Relaxed structures: R32 Ni3Se2(11-20) on Pca21 HfO2(110)

3 cells of Ni3Se2(11-20) on 2 of HfO2(110), with [2-201] along [1-10]; the film is strained by −0.2% and −1.3% in the plane and +0.8% along its normal. The learned potential PET-MAD placed the film on the substrate, for up to three pairs of terminations. DFT then relaxed up to 6 Å on each side of the interface, with the rest of the substrate held and the rest of the film rigid, and the same atoms of each slab alone.

The interface (40 Hf, 36 Ni, 80 O and 24 Se atoms), relaxed in r2SCAN+rVV10:
180
Lattice="0 7.2403 0 -10.0742 0 0 0 0 43.2" pbc="T T F"
O -8.86 3.314 7.349
O -3.823 3.314 7.349
O -6.673 0.472 7.381
O -1.636 0.472 7.381
O -6.254 3.242 7.525
O -1.217 3.242 7.525
Hf -5.096 1.577 7.826
Hf -0.059 1.577 7.826
Hf -10.042 4.904 7.793
Hf -5.005 4.904 7.793
O -9.226 6.813 7.872
O -4.189 6.813 7.872
O -6.809 5.319 8.684
O -1.772 5.319 8.684
Hf -7.547 3.36 9.102
Hf -2.51 3.36 9.102
Hf -7.533 7.155 9.125
Hf -2.496 7.155 9.125
O -8.802 1.675 9.451
O -3.765 1.675 9.451
O -6.259 1.631 9.56
O -1.222 1.631 9.56
O -9.323 4.509 9.553
O -4.286 4.509 9.553
O -8.816 6.786 10.926
O -3.778 6.786 10.926
O -6.851 3.944 10.973
O -1.814 3.944 10.973
O -6.296 6.698 11.067
O -1.259 6.698 11.067
Hf -10.053 1.244 11.239
Hf -5.016 1.244 11.239
Hf -5.059 5.037 11.386
Hf -0.022 5.037 11.386
O -9.371 3.073 11.835
O -4.334 3.073 11.835
O -6.862 1.577 12.279
O -1.824 1.577 12.279
Hf -7.553 6.875 12.785
Hf -2.515 6.875 12.785
Hf -7.553 3.377 12.913
Hf -2.515 3.377 12.913
O -9.38 0.687 13.133
O -4.343 0.687 13.133
O -8.813 5.201 13.058
O -3.776 5.201 13.058
O -6.295 5.086 13.169
O -1.258 5.086 13.169
O -6.862 0.195 14.609
O -1.824 0.195 14.609
O -8.813 3.036 14.574
O -3.776 3.036 14.574
O -6.295 2.921 14.684
O -1.258 2.921 14.684
Hf -10.071 4.745 14.83
Hf -5.034 4.745 14.83
Hf -10.071 1.247 14.958
Hf -5.034 1.247 14.958
O -9.38 6.545 15.464
O -4.343 6.545 15.464
O -6.862 5.05 15.896
O -1.824 5.05 15.896
Hf -7.553 3.107 16.402
Hf -2.515 3.107 16.402
Hf -7.553 6.85 16.53
Hf -2.515 6.85 16.53
O -8.813 1.434 16.676
O -3.776 1.434 16.676
O -6.295 1.319 16.786
O -1.258 1.319 16.786
O -9.38 4.16 16.75
O -4.343 4.16 16.75
O -6.862 3.668 18.227
O -1.824 3.668 18.227
O -8.813 6.509 18.191
O -3.776 6.509 18.191
O -6.295 6.394 18.301
O -1.258 6.394 18.301
Hf -10.071 0.978 18.447
Hf -5.034 0.978 18.447
Hf -10.071 4.721 18.575
Hf -5.034 4.721 18.575
O -9.387 2.777 19.077
O -4.347 2.779 19.071
O -6.865 1.283 19.509
O -1.831 1.278 19.507
Hf -7.569 6.576 20
Hf -2.522 6.579 20.017
Hf -7.557 3.085 20.141
Hf -2.504 3.091 20.122
O -8.817 4.904 20.284
O -3.782 4.905 20.299
O -9.374 0.404 20.372
O -4.348 0.392 20.394
O -6.308 4.795 20.425
O -1.262 4.804 20.418
O -3.776 2.725 21.775
O -8.799 2.751 21.812
O -6.835 7.12 21.832
O -1.795 7.101 21.845
O -6.302 2.642 21.925
O -1.264 2.647 21.864
Hf -5.03 4.439 22.087
Hf -0.007 4.443 22.133
Hf -5.04 0.968 22.25
Hf -0.016 0.975 22.217
O -9.334 6.242 22.67
O -4.326 6.244 22.732
O -6.769 4.76 23.32
O -1.767 4.765 23.267
Hf -2.559 2.829 23.547
Hf -7.581 2.799 23.631
Hf -7.572 6.599 23.649
Hf -2.549 6.638 23.726
O -8.811 1.122 23.82
O -3.768 1.139 23.877
O -4.303 3.81 23.932
O -6.344 1.013 24.035
O -1.286 1.081 23.974
O -9.321 3.821 23.978
Ni -4.917 4.768 25.405
Ni -8.969 0.257 25.619
Ni -1.221 2.158 25.624
Ni -9.525 3.757 25.899
Ni -3.795 1.019 25.98
Ni -6.412 1.265 25.992
Ni -7.053 3.712 26.229
Ni -2.989 5.889 26.228
Ni -0.591 5.917 26.179
Se -4.956 2.924 26.836
Se -1.733 4.002 26.788
Se -8.4 5.629 26.753
Se -5.21 6.538 26.789
Se -1.719 0.437 26.987
Se -8.485 1.994 26.972
Ni -6.676 2.31 28.343
Ni -10.07 4.71 28.29
Ni -3.495 7.189 28.373
Ni -8.845 1.139 29.143
Ni -2.118 3.516 29.077
Ni -4.639 3.562 29.086
Ni -5.513 5.928 29.078
Ni -8.02 5.98 29.059
Ni -1.298 1.112 29.165
Se -6.815 4.116 29.836
Se -3.342 5.378 29.842
Se -6.675 0.531 29.857
Se -3.475 1.728 29.874
Se -10.054 2.974 29.864
Se -0.083 6.498 29.857
Ni -1.721 2.334 31.319
Ni -5.079 4.748 31.319
Ni -8.437 7.161 31.319
Ni -6.343 1.141 32.084
Ni -3.817 1.114 32.085
Ni -7.175 3.527 32.085
Ni -9.701 3.554 32.084
Ni -0.459 5.94 32.085
Ni -2.985 5.968 32.084
Se -1.669 0.543 32.839
Se -8.489 1.71 32.839
Se -5.027 2.956 32.839
Se -1.773 4.123 32.839
Se -8.385 5.37 32.839
Se -5.131 6.536 32.839
Ni -6.756 2.335 34.32
Ni -0.04 4.748 34.32
Ni -3.398 7.162 34.32
Ni -8.869 1.115 35.083
Ni -1.288 1.139 35.083
Ni -2.153 3.528 35.083
Ni -4.646 3.553 35.083
Ni -5.511 5.942 35.083
Ni -8.004 5.966 35.083
Se -6.761 0.538 35.879
Se -3.396 1.717 35.877
Se -0.045 2.951 35.879
Se -6.754 4.131 35.877
Se -3.403 5.365 35.879
Se -0.038 6.544 35.877

The strained slab of R32 Ni3Se2(11-20) alone (36 Ni and 24 Se atoms), relaxed in r2SCAN+rVV10:
60
Lattice="0 7.2403 0 -10.0742 0 0 0 0 24" pbc="T T F"
Ni -1.756 2.354 6.861
Ni -5.114 4.767 6.862
Ni -8.474 7.182 6.861
Ni -3.844 1.125 7.446
Ni -6.395 1.174 7.446
Ni -7.201 3.539 7.447
Ni -9.752 3.588 7.446
Ni -3.036 6.001 7.446
Ni -0.486 5.952 7.447
Se -1.68 0.524 8.063
Se -8.559 1.774 8.059
Se -5.039 2.937 8.063
Se -1.843 4.187 8.059
Se -8.396 5.351 8.062
Se -5.201 6.601 8.059
Ni -6.8 2.357 9.639
Ni -0.084 4.77 9.639
Ni -3.442 7.184 9.639
Ni -8.899 1.138 10.331
Ni -1.342 1.163 10.332
Ni -4.7 3.576 10.333
Ni -2.183 3.551 10.331
Ni -8.058 5.99 10.332
Ni -5.541 5.965 10.331
Se -6.736 0.565 11.105
Se -3.505 1.735 11.107
Se -0.02 2.978 11.105
Se -6.863 4.149 11.107
Se -3.378 5.392 11.105
Se -0.147 6.562 11.107
Ni -1.762 2.357 12.566
Ni -5.12 4.771 12.566
Ni -8.478 7.184 12.566
Ni -3.858 1.137 13.332
Ni -6.384 1.164 13.331
Ni -9.742 3.577 13.331
Ni -7.216 3.55 13.332
Ni -3.026 5.991 13.331
Ni -0.5 5.963 13.332
Se -1.71 0.566 14.085
Se -8.531 1.733 14.085
Se -5.068 2.979 14.085
Se -1.815 4.146 14.085
Se -8.426 5.393 14.085
Se -5.173 6.559 14.085
Ni -6.798 2.358 15.566
Ni -0.082 4.771 15.566
Ni -3.439 7.185 15.566
Ni -8.911 1.138 16.329
Ni -1.33 1.162 16.33
Ni -4.688 3.576 16.33
Ni -2.194 3.551 16.329
Ni -8.046 5.989 16.33
Ni -5.552 5.965 16.329
Se -6.802 0.561 17.126
Se -3.437 1.74 17.123
Se -0.086 2.974 17.126
Se -6.795 4.154 17.123
Se -3.444 5.388 17.126
Se -0.079 6.567 17.123

The interface (40 Hf, 36 Ni, 80 O and 24 Se atoms), relaxed in r2SCAN+rVV10:
180
Lattice="0 7.2403 0 -10.0742 0 0 0 0 43.2" pbc="T T F"
O -7.279 5.448 7.048
O -2.242 5.448 7.048
Hf -7.733 3.586 7.814
Hf -2.696 3.586 7.814
O -8.729 1.646 7.935
O -6.272 1.599 7.932
O -3.692 1.646 7.935
O -1.235 1.599 7.932
Hf -7.48 7.216 7.982
Hf -2.443 7.216 7.982
O -9.501 4.338 8.094
O -4.464 4.338 8.094
O -8.838 6.777 9.435
O -3.801 6.777 9.435
O -6.934 4.017 9.52
O -1.897 4.017 9.52
Hf -10.068 1.331 9.558
Hf -5.031 1.331 9.558
O -6.289 6.713 9.589
O -1.252 6.713 9.589
Hf -10.07 5.002 9.875
Hf -5.033 5.002 9.875
O -9.409 3.06 10.396
O -4.372 3.06 10.396
O -6.886 1.602 10.751
O -1.849 1.602 10.751
Hf -7.582 6.926 11.334
Hf -2.545 6.926 11.334
Hf -7.568 3.368 11.464
Hf -2.531 3.368 11.464
O -9.385 0.696 11.641
O -4.348 0.696 11.641
O -8.808 5.207 11.587
O -3.771 5.207 11.587
O -6.296 5.075 11.69
O -1.259 5.075 11.69
O -6.862 0.195 13.138
O -1.824 0.195 13.138
O -8.813 3.036 13.102
O -3.776 3.036 13.102
O -6.295 2.921 13.213
O -1.258 2.921 13.213
Hf -10.071 4.745 13.358
Hf -5.034 4.745 13.358
Hf -10.071 1.247 13.486
Hf -5.034 1.247 13.486
O -9.38 6.545 13.992
O -4.343 6.545 13.992
O -6.862 5.05 14.424
O -1.824 5.05 14.424
Hf -7.553 3.107 14.931
Hf -2.515 3.107 14.931
Hf -7.553 6.85 15.058
Hf -2.515 6.85 15.058
O -8.813 1.434 15.204
O -3.776 1.434 15.204
O -6.295 1.319 15.314
O -1.258 1.319 15.314
O -9.38 4.16 15.279
O -4.343 4.16 15.279
O -8.813 6.509 16.72
O -3.776 6.509 16.72
O -6.862 3.668 16.755
O -1.824 3.668 16.755
O -6.295 6.394 16.83
O -1.258 6.394 16.83
Hf -10.071 0.978 16.975
Hf -5.034 0.978 16.975
Hf -10.071 4.721 17.103
Hf -5.034 4.721 17.103
O -9.38 2.778 17.609
O -4.343 2.778 17.609
O -6.862 1.283 18.042
O -1.824 1.283 18.042
Hf -7.553 6.581 18.548
Hf -2.515 6.581 18.548
Hf -7.553 3.083 18.675
Hf -2.515 3.083 18.675
O -8.813 4.907 18.821
O -3.776 4.907 18.821
O -9.38 0.393 18.896
O -4.343 0.393 18.896
O -6.295 4.792 18.931
O -1.258 4.792 18.931
O -8.809 2.735 20.34
O -3.781 2.745 20.318
O -6.299 2.647 20.445
O -1.258 2.604 20.443
O -6.87 7.141 20.384
O -1.841 7.127 20.392
Hf -0.006 4.437 20.58
Hf -5.035 4.453 20.572
Hf -0.01 0.918 20.718
Hf -5.048 0.963 20.694
O -9.394 6.215 21.255
O -4.388 6.254 21.27
O -1.833 4.754 21.65
O -6.829 4.767 21.71
Hf -7.568 2.836 22.221
Hf -2.518 2.815 22.157
Hf -7.54 6.569 22.343
O -8.792 1.086 22.443
O -3.759 1.143 22.391
Hf -2.556 6.512 22.384
O -9.458 3.761 22.493
O -4.335 3.88 22.476
O -1.263 0.981 22.6
O -6.284 1.127 22.554
O -8.843 5.997 23.95
O -1.947 3.4 23.975
O -6.969 3.483 24.031
O -6.347 6.334 24.036
Hf -10.036 0.413 24.092
Hf -4.987 0.762 24.105
Hf -5.243 4.533 24.143
O -1.307 6.071 24.066
O -3.849 6.296 24.072
Hf -0.153 4.273 24.246
O -9.653 2.266 24.809
O -4.487 2.614 24.805
Ni -2.685 2.543 25.542
Ni -6.622 0.024 25.874
Ni -8.785 5.487 25.931
Ni -7.128 3.779 26.239
Ni -3.971 6.18 26.213
Ni -1.344 6.408 26.243
Ni -8.339 1.718 26.321
Ni -0.689 1.671 26.372
Ni -4.673 3.714 26.515
Se -2.82 0.872 27.056
Se -6.151 1.854 27.133
Se -2.515 4.487 27.092
Se -9.371 3.663 27.212
Se -6.047 5.525 27.207
Se -9.373 7.164 27.269
Ni -1.094 0.34 28.6
Ni -7.735 2.739 28.635
Ni -4.271 5.119 28.59
Ni -5.65 1.477 29.386
Ni -3.132 1.538 29.352
Ni -2.232 3.928 29.373
Ni -9.8 4.002 29.437
Ni -6.44 6.315 29.413
Ni -8.979 6.376 29.452
Se -0.96 2.11 30.135
Se -4.41 3.351 30.13
Se -1.08 5.798 30.148
Se -4.288 6.921 30.136
Se -7.772 0.955 30.176
Se -7.649 4.506 30.18
Ni -6.04 0.316 31.617
Ni -2.682 2.729 31.617
Ni -9.398 5.143 31.617
Ni -8.134 1.536 32.381
Ni -0.586 1.509 32.382
Ni -7.302 3.922 32.382
Ni -4.776 3.949 32.381
Ni -3.944 6.335 32.382
Ni -1.418 6.363 32.381
Se -2.734 0.938 33.136
Se -5.987 2.105 33.136
Se -9.45 3.351 33.136
Se -2.629 4.518 33.136
Se -6.092 5.765 33.136
Se -9.345 6.931 33.136
Ni -1.004 0.317 34.617
Ni -7.721 2.73 34.617
Ni -4.363 5.143 34.617
Ni -5.608 1.51 35.38
Ni -3.114 1.534 35.381
Ni -9.83 3.948 35.381
Ni -2.25 3.923 35.38
Ni -8.966 6.337 35.38
Ni -6.472 6.361 35.381
Se -7.716 0.933 36.177
Se -1.007 2.112 36.174
Se -4.358 3.346 36.177
Se -7.723 4.526 36.174
Se -1 5.76 36.177
Se -4.365 6.939 36.174

The interface (40 Hf, 36 Ni, 80 O and 24 Se atoms), relaxed in r2SCAN+rVV10:
180
Lattice="0 7.2403 0 -10.0742 0 0 0 0 43.2" pbc="T T F"
O -6.673 0.472 6.903
O -1.636 0.472 6.903
O -8.86 3.314 6.871
O -3.823 3.314 6.871
O -6.254 3.242 7.047
O -1.217 3.242 7.047
Hf -5.096 1.577 7.348
Hf -0.059 1.577 7.348
Hf -10.042 4.904 7.315
Hf -5.005 4.904 7.315
O -9.226 6.813 7.394
O -4.189 6.813 7.394
O -6.809 5.319 8.206
O -1.772 5.319 8.206
Hf -7.547 3.36 8.624
Hf -2.51 3.36 8.624
Hf -7.533 7.155 8.647
Hf -2.496 7.155 8.647
O -8.802 1.675 8.973
O -3.765 1.675 8.973
O -6.259 1.631 9.082
O -1.222 1.631 9.082
O -9.323 4.509 9.075
O -4.286 4.509 9.075
O -8.816 6.786 10.448
O -3.778 6.786 10.448
O -6.851 3.944 10.495
O -1.814 3.944 10.495
O -6.296 6.698 10.589
O -1.259 6.698 10.589
Hf -10.053 1.244 10.761
Hf -5.016 1.244 10.761
Hf -5.059 5.037 10.908
Hf -0.022 5.037 10.908
O -9.371 3.073 11.357
O -4.334 3.073 11.357
O -6.862 1.577 11.801
O -1.824 1.577 11.801
Hf -7.553 6.875 12.307
Hf -2.515 6.875 12.307
Hf -7.553 3.377 12.435
Hf -2.515 3.377 12.435
O -8.813 5.201 12.581
O -3.776 5.201 12.581
O -9.38 0.687 12.655
O -4.343 0.687 12.655
O -6.295 5.086 12.691
O -1.258 5.086 12.691
O -6.862 0.195 14.131
O -1.824 0.195 14.131
O -8.813 3.036 14.096
O -3.776 3.036 14.096
O -6.295 2.921 14.206
O -1.258 2.921 14.206
Hf -10.071 4.745 14.352
Hf -5.034 4.745 14.352
Hf -10.071 1.247 14.48
Hf -5.034 1.247 14.48
O -9.38 6.545 14.986
O -4.343 6.545 14.986
O -6.862 5.05 15.418
O -1.824 5.05 15.418
Hf -7.553 3.107 15.924
Hf -2.515 3.107 15.924
Hf -7.553 6.85 16.052
Hf -2.515 6.85 16.052
O -8.813 1.434 16.198
O -3.776 1.434 16.198
O -6.295 1.319 16.308
O -1.258 1.319 16.308
O -9.38 4.16 16.273
O -4.343 4.16 16.273
O -6.862 3.668 17.749
O -1.824 3.668 17.749
O -8.813 6.509 17.713
O -3.776 6.509 17.713
O -6.295 6.394 17.823
O -1.258 6.394 17.823
Hf -10.071 0.978 17.969
Hf -5.034 0.978 17.969
Hf -10.071 4.721 18.097
Hf -5.034 4.721 18.097
O -9.375 2.771 18.587
O -4.348 2.787 18.602
O -6.852 1.279 19.049
O -1.813 1.287 19.039
Hf -7.556 6.56 19.517
Hf -2.54 6.574 19.515
Hf -7.538 3.096 19.654
Hf -2.528 3.086 19.662
O -8.81 4.902 19.784
O -3.79 4.916 19.831
O -9.363 0.379 19.891
O -4.313 0.457 19.908
O -1.264 4.768 19.946
O -6.292 4.802 19.963
O -8.8 2.761 21.288
O -6.774 7.04 21.34
O -1.809 7.058 21.329
O -1.297 2.612 21.419
O -6.298 2.704 21.438
O -3.77 2.819 21.418
Hf 0 4.418 21.638
Hf -0.032 0.947 21.698
Hf -5.044 4.48 21.708
Hf -5.046 1.026 21.788
O -9.307 6.174 22.214
O -4.341 6.32 22.203
O -1.686 4.776 22.82
O -6.765 4.742 23.027
Hf -7.643 2.75 23.124
Hf -2.501 2.844 23.149
O -8.79 1.069 23.201
Hf -2.561 6.57 23.166
Hf -7.554 6.703 23.155
O -3.744 1.197 23.402
O -1.272 0.94 23.454
O -6.355 1.099 23.463
O -9.515 3.593 23.488
O -4.07 4.108 23.582
Ni -4.248 5.241 25.232
Ni -3.588 0.639 25.334
Ni -10.068 3.073 25.296
Ni -6.74 5.167 25.278
Ni -1.004 0.736 25.356
Ni -7.684 2.902 25.793
Se -2.147 6.046 26.044
Se -5.617 7.034 26.029
Se -8.914 1.054 26.116
Se -2.225 2.585 26.07
Se -5.48 3.342 26.109
Se -8.873 4.905 26.102
Ni -0.495 1.883 27.514
Ni -3.866 6.635 27.476
Ni -7.134 4.314 27.66
Ni -8.481 0.64 28.345
Ni -5.95 0.634 28.272
Ni -2.587 3.082 28.328
Ni -9.284 5.513 28.32
Ni -1.747 5.471 28.318
Ni -5.104 3.031 28.36
Se -0.57 0.082 29.083
Se -3.797 1.198 29.059
Se -7.271 2.486 29.106
Se -0.419 3.655 29.076
Se -3.912 4.901 29.081
Se -7.13 6.089 29.121
Ni -5.531 1.857 30.549
Ni -2.173 4.271 30.549
Ni -8.889 6.684 30.549
Ni -3.436 0.636 31.319
Ni -0.906 0.663 31.319
Ni -0.078 3.049 31.319
Ni -7.622 3.076 31.319
Ni -6.794 5.463 31.319
Ni -4.264 5.49 31.319
Se -5.59 0.066 32.062
Se -8.826 1.23 32.063
Se -2.232 2.479 32.062
Se -5.468 3.644 32.063
Se -8.948 4.893 32.062
Se -2.11 6.057 32.063
Ni -0.492 1.856 33.558
Ni -7.208 4.269 33.558
Ni -3.85 6.683 33.558
Ni -8.463 0.636 34.273
Ni -5.95 0.659 34.27
Ni -5.105 3.05 34.273
Ni -2.592 3.072 34.27
Ni -9.308 5.486 34.27
Ni -1.747 5.463 34.273
Se -0.549 0.062 35.091
Se -3.789 1.231 35.092
Se -7.265 2.476 35.091
Se -0.431 3.644 35.092
Se -3.907 4.889 35.091
Se -7.147 6.058 35.092
Ni -5.525 1.852 36.353
Ni -2.167 4.265 36.353
Ni -8.884 6.678 36.353

The strained slab of R32 Ni3Se2(11-20) alone (36 Ni and 24 Se atoms), relaxed in r2SCAN+rVV10:
60
Lattice="0 7.2403 0 -10.0742 0 0 0 0 24" pbc="T T F"
Ni -3.354 0.635 6.616
Ni -0.91 0.669 6.616
Ni -10.069 3.048 6.616
Ni -7.626 3.082 6.616
Ni -6.711 5.461 6.617
Ni -4.268 5.496 6.616
Se -5.536 0.133 7.017
Se -8.802 1.17 7.018
Se -2.178 2.547 7.017
Se -5.444 3.584 7.018
Se -8.894 4.96 7.018
Se -2.086 5.998 7.018
Ni -0.451 1.858 8.675
Ni -7.168 4.271 8.675
Ni -3.809 6.685 8.675
Ni -8.43 0.63 9.313
Ni -5.905 0.671 9.314
Ni -5.072 3.044 9.313
Ni -2.547 3.085 9.314
Ni -9.263 5.498 9.314
Ni -1.714 5.457 9.313
Se -0.523 0.054 10.117
Se -3.738 1.248 10.118
Se -7.239 2.467 10.117
Se -0.38 3.661 10.118
Se -3.881 4.881 10.117
Se -7.096 6.075 10.118
Ni -5.489 1.857 11.572
Ni -2.131 4.27 11.572
Ni -8.847 6.683 11.572
Ni -3.394 0.635 12.342
Ni -0.865 0.662 12.342
Ni -0.036 3.049 12.342
Ni -7.581 3.076 12.342
Ni -6.752 5.462 12.342
Ni -4.223 5.489 12.342
Se -5.548 0.066 13.085
Se -8.785 1.23 13.086
Se -2.19 2.479 13.085
Se -5.427 3.643 13.086
Se -8.906 4.892 13.085
Se -2.069 6.057 13.086
Ni -0.45 1.855 14.581
Ni -7.167 4.269 14.581
Ni -3.808 6.682 14.581
Ni -8.422 0.636 15.296
Ni -5.908 0.658 15.293
Ni -5.063 3.049 15.296
Ni -2.55 3.072 15.293
Ni -9.266 5.485 15.293
Ni -1.705 5.463 15.296
Se -0.507 0.061 16.114
Se -3.748 1.23 16.115
Se -7.223 2.475 16.114
Se -0.39 3.644 16.115
Se -3.865 4.888 16.114
Se -7.106 6.057 16.115
Ni -5.484 1.851 17.376
Ni -2.126 4.264 17.376
Ni -8.842 6.678 17.376
